Relaxed crystal structures

KYSi (P4/nmm), relaxed in r2SCAN:
{"group": "P4/nmm", "origin": 2, "cell": {"a": 5.206, "c": 7.636}, "sites": [["Si", "2c", 0.25, 0.25, 0.1683], ["K", "2c", 0.25, 0.25, 0.615], ["Y", "2a", 0.75, 0.25, 0]]}

RbScSi (P4/nmm), relaxed in r2SCAN:
{"group": "P4/nmm", "origin": 2, "cell": {"a": 4.899, "c": 7.943}, "sites": [["Si", "2c", 0.25, 0.25, 0.1558], ["Rb", "2c", 0.25, 0.25, 0.6287], ["Sc", "2a", 0.75, 0.25, 0]]}
